Relaxed surfaces of Ba3Sc2LiGaAs2O5 (I-4m2)

Miller indices refer to the conventional cell with roughly a = 4.2 Å, c = 28.6 Å. A slab's termination, or an adsorbate's site, needn't be the most stable one. Unless it was free, the lattice is the bulk crystal's, which may come from another functional.

A (105) slab (16 As, 24 Ba, 8 Ga, 8 Li, 40 O and 16 Sc atoms), relaxed in r2SCAN with the first 46 atoms held:
112
Lattice="8.3659 0 0 -2.0915 17.7207 0 0 0 29.3078" pbc="T T F"
Ga 2.091 17.324 12.121
Ga 6.274 17.324 12.121
Ba 0 3.429 12.327
Ba 4.183 3.429 12.327
O 2.091 10.906 12.611
O 6.274 10.906 12.611
As 2.091 14.89 12.933
As 6.274 14.89 12.933
As 2.091 0.803 12.998
As 6.274 0.803 12.998
O 2.091 7.847 12.965
O 6.274 7.847 12.965
O 2.091 4.817 13.342
O 6.274 4.817 13.342
Ba 0 12.265 13.604
Ba 4.183 12.265 13.604
Li 0 16.09 13.81
Li 4.183 16.09 13.81
Sc 2.091 9.441 14.131
Sc 6.274 9.441 14.131
O 0 9.642 14.278
O 4.183 9.642 14.278
Ba 0 6.612 14.654
Ba 4.183 6.612 14.654
O 0 3.553 15.008
O 4.183 3.553 15.008
Sc 2.091 3.784 15.177
Sc 6.274 3.784 15.177
Ga 2.091 14.856 15.498
Ga 6.274 14.856 15.498
Ba 0 0.96 15.703
Ba 4.183 0.96 15.703
O 2.091 8.438 15.988
O 6.274 8.438 15.988
O 2.091 5.378 16.342
O 6.274 5.378 16.342
As 2.091 12.422 16.31
As 6.274 12.422 16.31
As 0 16.056 16.375
As 4.183 16.056 16.375
O 2.091 2.349 16.719
O 6.274 2.349 16.719
Ba 0 9.796 16.981
Ba 4.183 9.796 16.981
Li 0 13.621 17.187
Li 4.183 13.621 17.187
O 4.183 8.336 8.143
O 0 8.477 8.069
Ba 0 11.804 8.293
Sc 2.116 8.636 8.56
Sc 6.25 8.636 8.56
Ba 4.183 5.837 8.945
Ba 0 5.874 8.93
Ga 4.189 1.894 8.997
Ga -0.006 1.911 9.126
As 2.079 3.234 9.246
As 6.287 3.24 9.234
O 1.869 13.271 9.278
O 6.497 13.273 9.279
As 2.102 17.296 9.556
As 6.264 17.297 9.566
O 2.011 10.181 9.669
O 6.355 10.181 9.669
Ba 4.182 14.506 9.686
O 2.078 7.15 9.848
O 6.288 7.15 9.848
Ba 0 14.83 10.294
Li 2.102 0.718 10.421
Li 6.265 0.675 10.437
Sc 2.134 11.919 10.739
Sc 6.232 11.919 10.739
O 0 11.945 10.908
O 4.183 12.123 10.919
Ba 0 9.25 11.418
Ba 4.183 9.251 11.391
O 0 5.989 11.551
O 4.183 6.002 11.551
Sc 2.088 6.246 11.831
Sc 6.278 6.247 11.831
Sc 2.097 7.009 17.507
Sc 6.269 7.011 17.508
O 0.001 7.089 17.668
O 4.182 7.121 17.662
Ba 4.184 4.012 17.947
Ba -0.001 4.049 17.977
O 0 0.965 18.327
O 4.183 1.193 18.341
Sc 6.318 1.249 18.574
Sc 2.048 1.25 18.574
Ga 6.273 12.273 18.933
Ga 2.093 12.261 18.96
Ba 2.092 15.978 19.117
O 2.114 5.984 19.427
O 6.252 5.981 19.426
As 6.272 9.798 19.635
Ba 6.274 16.331 19.647
O 2.177 2.971 19.656
O 6.189 2.97 19.656
As 2.094 9.809 19.65
As -0.016 13.404 19.835
As 4.199 13.406 19.836
O 0.226 17.619 20.026
O 3.956 17.619 20.027
Ba -0.001 7.388 20.311
Ba 4.184 7.372 20.317
Li -0.012 11 20.521
Li 4.195 11 20.522
Sc 2.071 4.54 20.754
Sc 6.296 4.539 20.755
Ba 4.183 1.404 21.007
O 0 4.813 21.14
O 4.183 4.65 21.237

A (100) slab (10 As, 15 Ba, 5 Ga, 5 Li, 25 O and 10 Sc atoms), relaxed in r2SCAN with the first 14 atoms held:
70
Lattice="4.183 0 0 0 28.6122 0 0 0 24.1659" pbc="T T F"
O 0 0 12.083
Sc 0 1.975 12.083
O 2.091 2.224 12.083
As 0 5.667 12.083
Li 2.091 7.153 12.083
Ba 0 10.362 12.083
O 2.091 12.082 12.083
Ba 0 14.306 12.083
O 2.091 16.567 12.083
Ba 0 18.25 12.083
Ga 2.091 21.459 12.083
As 0 22.945 12.083
O 2.091 26.351 12.083
Sc 0 26.637 12.083
As 0 22.424 7.423
As 0 5.813 7.898
Li 2.091 7.106 7.88
Ba 0 10.491 7.859
O 2.091 12.14 7.915
O 2.091 16.587 7.943
Ba 0 18.142 7.874
O 2.091 26.356 7.937
Sc 0 2 8.049
O 2.091 2.235 7.979
Sc 0 26.748 8.038
Ga 2.091 21.364 8.093
O 0 0.037 8.231
Ba 0 14.274 8.161
Ba 2.091 4.038 9.927
Ga 0 7.124 9.926
As 2.091 8.799 9.876
O 0 12.135 9.942
Ba 2.091 24.679 9.872
Ba 2.091 0.121 9.982
O 0 2.3 10.013
Sc 2.091 12.283 9.997
O 2.091 14.307 9.988
Sc 2.091 16.306 9.996
O 0 16.489 9.958
As 2.091 19.831 10.029
Li 0 21.376 9.958
O 0 26.254 9.985
As 2.091 19.831 14.137
Ba 2.091 0.121 14.184
O 0 2.3 14.153
Ba 2.091 4.038 14.239
Ga 0 7.124 14.239
O 0 12.135 14.224
Sc 2.091 12.283 14.169
O 2.091 14.307 14.178
Sc 2.091 16.306 14.17
O 0 16.489 14.208
Li 0 21.376 14.208
O 0 26.254 14.181
As 2.091 8.799 14.29
Ba 2.091 24.679 14.294
O 0 0.037 15.935
Ba 0 14.274 16.005
Sc 0 2 16.116
Ga 2.091 21.364 16.073
Sc 0 26.748 16.128
O 2.091 2.235 16.187
O 2.091 16.587 16.223
O 2.091 26.356 16.228
As 0 5.813 16.268
Li 2.091 7.106 16.286
Ba 0 10.491 16.307
O 2.091 12.14 16.251
Ba 0 18.142 16.292
As 0 22.424 16.743

A (105) slab (8 As, 12 Ba, 4 Ga, 4 Li, 20 O and 8 Sc atoms), relaxed in r2SCAN with the first 21 atoms held:
56
Lattice="4.183 0 0 -2.0915 17.7207 0 0 0 28.9536" pbc="T T F"
O 2.091 5.969 12.257
O 2.091 2.91 12.611
As 2.091 9.953 12.578
As 0 13.587 12.644
O 0 17.601 12.987
Ba 0 7.328 13.25
Li 0 11.153 13.455
Sc 2.091 4.504 13.777
O 0 4.705 13.924
Ba 0 1.676 14.3
O 2.091 16.337 14.654
Sc 0 16.568 14.823
Ga 2.091 9.919 15.144
Ba 2.091 13.744 15.349
O 2.091 3.501 15.634
O 2.091 0.441 15.988
As 2.091 7.485 15.955
As 0 11.119 16.021
O 0 15.132 16.364
Ba 0 4.859 16.627
Li 0 8.684 16.832
O 0 3.304 7.789
Sc 2.091 3.642 8.19
Ba 0 0.879 8.552
Ga 2.091 14.62 8.798
As 0 15.965 8.913
O 2.091 8.42 9.059
As 2.091 12.303 9.281
O 2.091 5.049 9.436
O 2.091 2.09 9.474
Ba 0 9.575 9.462
Li 0 13.4 10.087
Sc 2.091 6.916 10.253
O 0 7.086 10.647
Ba 0 4.363 10.977
O 0 1.003 11.239
Sc 2.091 1.327 11.434
Ga 2.091 12.335 11.798
Ba 2.091 16.181 11.957
Sc 2.091 2.104 17.116
O 0 2.131 17.358
Ba 2.091 16.9 17.507
O 2.091 13.83 18.07
Sc 0 13.964 18.103
Ga 2.091 7.314 18.527
Ba 2.091 10.96 18.786
O 2.091 0.979 19.096
As 2.091 4.838 19.313
O 0 15.636 19.344
As 0 8.451 19.489
O 0 12.824 19.826
Ba 0 2.47 19.941
Li 0 6.04 20.144
Sc 0 17.264 20.384
Ba 2.091 14.217 20.619
O 2.091 17.236 20.875

A (001) slab (4 As, 6 Ba, 2 Ga, 2 Li, 10 O and 4 Sc atoms), relaxed in r2SCAN with the first 10 atoms held:
28
Lattice="5.9156 0 0 0 5.9156 0 0 0 30.1061" pbc="T T F"
As 0 0 12.595
As 2.958 2.958 12.595
Ba 2.958 0 14.318
Ba 0 2.958 14.318
O 1.479 1.479 16.001
O 4.437 1.479 16.038
O 1.479 4.437 16.038
O 4.437 4.437 16.001
Sc 0 0 16.287
Sc 2.958 2.958 16.287
Ba 0 0 8.384
As 2.958 0 9.612
As 0 2.958 9.613
Ga 1.525 1.525 11.106
Li 4.411 1.504 11.122
Li 1.504 4.412 11.122
Ga 4.39 4.39 11.106
Ba 0 2.958 18.179
O 0 0 18.267
O 2.958 2.958 18.267
Ba 2.958 0 18.431
Sc 0 0 20.221
Sc 2.958 2.958 20.221
O 1.433 1.525 20.51
O 4.481 1.523 20.516
O 1.435 4.393 20.516
O 4.483 4.39 20.51
Ba 0 2.958 21.939

A (103) slab (6 As, 9 Ba, 3 Ga, 3 Li, 15 O and 6 Sc atoms), relaxed in r2SCAN with the first 19 atoms held:
42
Lattice="4.183 0 0 -2.0915 15.6216 0 0 0 27.869" pbc="T T F"
O 2.091 11.812 11.632
Li 2.091 1.51 11.681
O 0 6.831 11.731
Sc 2.091 7.093 11.846
Ba 0 13.353 12.308
O 2.091 8.901 12.639
Ba 0 4.449 12.97
Sc 2.091 10.71 13.432
O 0 10.938 13.532
Ga 0 0.67 13.597
O 2.091 6.025 13.661
As 2.091 2.031 14.193
Ba 0 8.061 14.554
As 2.091 14.091 14.915
O 2.091 10.132 15.462
Li 0 15.452 15.512
O 0 5.15 15.561
Sc 2.091 5.412 15.676
Ba 0 11.673 16.138
O 0 8.35 7.846
Sc 2.091 8.746 8.175
Ba 0 6.098 9.119
O 2.091 10.408 9.102
O 2.091 7.52 9.739
Sc 2.091 12.294 9.709
O 0 12.513 9.728
As 2.091 3.606 9.958
Ga 0 2.246 10.071
Ba 0 9.84 10.788
As 0 0.107 11.078
O 2.091 7.259 16.394
Ba 0 2.78 17.072
Sc 2.091 9.075 17.261
O 0 9.169 17.346
O 2.091 4.515 17.513
Ga 2.091 14.493 17.563
As 2.091 0.189 18.146
Ba 0 6.454 18.152
As 2.091 12.205 18.746
O 2.091 8.407 19.226
Li 0 13.55 19.335
Ba 0 9.866 19.857
